Relaxed structures: P-6m2 MoP(0001) on P6/mmm LaZn5(0001)

3 cells of MoP(0001) on 1 of LaZn5(0001), with [1-100] along [11-20]; the film is strained by −3.3% and −3.3% in the plane and +2.1% along its normal. The learned potential PET-MAD placed the film on the substrate, for up to three pairs of terminations. DFT then relaxed up to 6 Å on each side of the interface, with the rest of the substrate held and the rest of the film rigid, and the same atoms of each slab alone.

The interface (3 La, 12 Mo, 12 P and 15 Zn atoms), relaxed in r2SCAN+rVV10:
42
Lattice="5.4098 0 0 -2.7049 4.685 0 0 0 38.4" pbc="T T F"
La 0.001 0.002 7.314
Zn 2.709 1.568 7.307
Zn 0 3.121 7.304
Zn 2.696 0 9.393
Zn -1.352 2.342 9.398
Zn 1.349 2.341 9.395
La 0 0.002 11.5
Zn 2.702 1.559 11.491
Zn 0.001 3.123 11.49
Zn 2.704 0 13.586
Zn 1.352 2.343 13.593
Zn 4.055 2.344 13.586
La 5.408 0.001 15.667
Zn 2.705 1.56 15.679
Zn -0.004 3.124 15.678
Zn 2.693 0.002 17.774
Zn 4.061 2.333 17.775
Zn 1.353 2.352 17.775
Mo 2.696 4.684 19.599
Mo 2.695 1.566 19.928
Mo -0.003 3.124 19.928
P 1.726 0.002 21.368
P 4.537 1.502 21.368
P 1.833 3.188 21.373
Mo 5.403 0.002 23.08
Mo 2.699 1.564 23.059
Mo -0.006 3.126 23.059
P 1.811 0.005 24.677
P 4.497 1.577 24.677
P 1.792 3.118 24.679
Mo 5.403 0.002 26.307
Mo 2.698 1.564 26.307
Mo -0.007 3.125 26.307
P 1.796 0.001 27.943
P 4.501 1.563 27.943
P 1.796 3.125 27.943
Mo 2.696 1.56 29.546
Mo -0.009 3.121 29.546
Mo 2.696 4.683 29.546
P 4.498 1.56 31.196
P 1.793 3.121 31.196
P -0.911 4.683 31.196

The strained slab of P-6m2 MoP(0001) alone (12 Mo and 12 P atoms), relaxed in r2SCAN+rVV10:
24
Lattice="5.4098 0 0 -2.7049 4.685 0 0 0 25.6" pbc="T T F"
Mo 5.404 0.006 7.152
Mo 2.699 1.567 7.152
Mo -0.006 3.129 7.152
P 1.796 0.004 8.596
P 4.501 1.565 8.596
P 1.796 3.127 8.596
Mo 5.404 0.006 10.299
Mo 2.699 1.567 10.299
Mo -0.006 3.129 10.299
P 1.798 0.007 11.913
P 4.503 1.569 11.913
P 1.798 3.131 11.913
Mo 5.403 0.005 13.547
Mo 2.698 1.566 13.547
Mo -0.007 3.128 13.547
P 1.796 0.004 15.184
P 4.501 1.566 15.184
P 1.796 3.127 15.184
Mo 5.401 0.001 16.787
Mo 2.696 1.562 16.787
Mo -0.009 3.124 16.787
P 1.794 0.001 18.437
P 4.498 1.562 18.437
P 1.794 3.124 18.437

The interface (3 La, 12 Mo, 12 P and 15 Zn atoms), relaxed in r2SCAN+rVV10:
42
Lattice="5.4098 0 0 -2.7049 4.685 0 0 0 38.4" pbc="T T F"
Zn 1.352 2.348 7.166
Zn 4.053 2.34 7.167
Zn 0 4.683 7.168
La 0.001 0.001 9.257
Zn 2.703 1.562 9.333
Zn 0.001 3.123 9.332
Zn 2.705 0 11.378
Zn -1.351 2.341 11.38
Zn 1.353 2.344 11.38
La 2.703 4.682 13.427
Zn 2.692 1.568 13.486
Zn 0.012 3.115 13.486
Zn 1.342 2.324 15.579
Zn 4.048 2.353 15.573
Zn 0.013 4.683 15.573
La 2.702 4.682 17.398
Zn 2.697 1.557 17.8
Zn -0.001 3.115 17.8
Mo 4.466 1.615 19.939
Mo 1.761 3.051 19.94
Mo -0.835 4.676 19.939
P 0.883 1.531 21.462
P 3.587 3.136 21.462
P 0.921 4.675 21.462
Mo 4.501 1.554 23.151
Mo 1.796 3.111 23.152
Mo -0.905 4.675 23.151
P 0.896 1.553 24.767
P 3.601 3.116 24.767
P 0.897 4.677 24.767
Mo 4.502 1.552 26.395
Mo 1.797 3.114 26.395
Mo -0.908 4.675 26.395
P 0.895 1.551 28.031
P 3.6 3.113 28.031
P 0.895 4.675 28.031
Mo 4.5 1.548 29.634
Mo 1.795 3.11 29.634
Mo -0.91 4.671 29.634
P 0.892 1.548 31.284
P 3.597 3.109 31.284
P 0.893 4.671 31.284

The interface (3 La, 12 Mo, 12 P and 15 Zn atoms), relaxed in r2SCAN+rVV10:
42
Lattice="5.4098 0 0 -2.7049 4.685 0 0 0 38.4" pbc="T T F"
Zn 1.352 2.348 7.337
Zn 4.053 2.34 7.338
Zn 0 4.683 7.339
La 0.001 0.001 9.428
Zn 2.703 1.562 9.504
Zn 0.001 3.123 9.503
Zn 2.705 0 11.549
Zn -1.351 2.341 11.55
Zn 1.353 2.344 11.551
La 0.003 0.002 13.632
Zn 2.703 1.566 13.625
Zn 0.007 3.122 13.625
Zn 2.704 0.002 15.716
Zn -1.345 2.339 15.715
Zn 1.357 2.345 15.716
La -2.701 4.682 17.584
Zn 2.709 1.566 17.925
Zn 0.008 3.123 17.925
P -0.901 1.569 19.845
P 1.807 3.112 19.843
P -0.882 4.681 19.844
Mo 2.712 1.555 21.471
Mo 0.006 3.117 21.471
Mo -2.699 4.679 21.46
P -0.892 1.553 23.084
P 1.812 3.121 23.083
P -0.898 4.68 23.084
Mo 2.711 1.556 24.706
Mo 0.007 3.117 24.706
Mo -2.698 4.679 24.704
P -0.893 1.559 26.345
P 1.812 3.12 26.345
P -0.893 4.682 26.345
Mo 2.714 1.558 27.95
Mo 0.009 3.12 27.95
Mo -2.696 4.682 27.95
P -0.893 1.559 29.634
P 1.811 3.121 29.634
P -0.893 4.682 29.634
Mo 2.713 1.56 31.094
Mo 0.008 3.122 31.094
Mo -2.696 4.683 31.094

The strained slab of P-6m2 MoP(0001) alone (12 Mo and 12 P atoms), relaxed in r2SCAN+rVV10:
24
Lattice="5.4098 0 0 -2.7049 4.685 0 0 0 25.6" pbc="T T F"
P 1.817 0 7.103
P -0.888 1.562 7.102
P 1.817 3.124 7.102
Mo 2.716 1.557 8.786
Mo 0.011 3.119 8.786
Mo -2.694 4.681 8.786
P -0.89 1.558 10.428
P 1.815 3.119 10.428
P -0.89 4.681 10.428
Mo 2.715 1.556 12.051
Mo 0.011 3.118 12.051
Mo -2.694 4.679 12.051
P -0.89 1.558 13.688
P 1.815 3.119 13.688
P -0.89 4.681 13.688
Mo 2.717 1.557 15.293
Mo 0.012 3.119 15.293
Mo -2.693 4.681 15.293
P -0.89 1.558 16.977
P 1.815 3.12 16.977
P -0.89 4.681 16.977
Mo 2.716 1.559 18.436
Mo 0.012 3.12 18.436
Mo -2.693 4.682 18.436
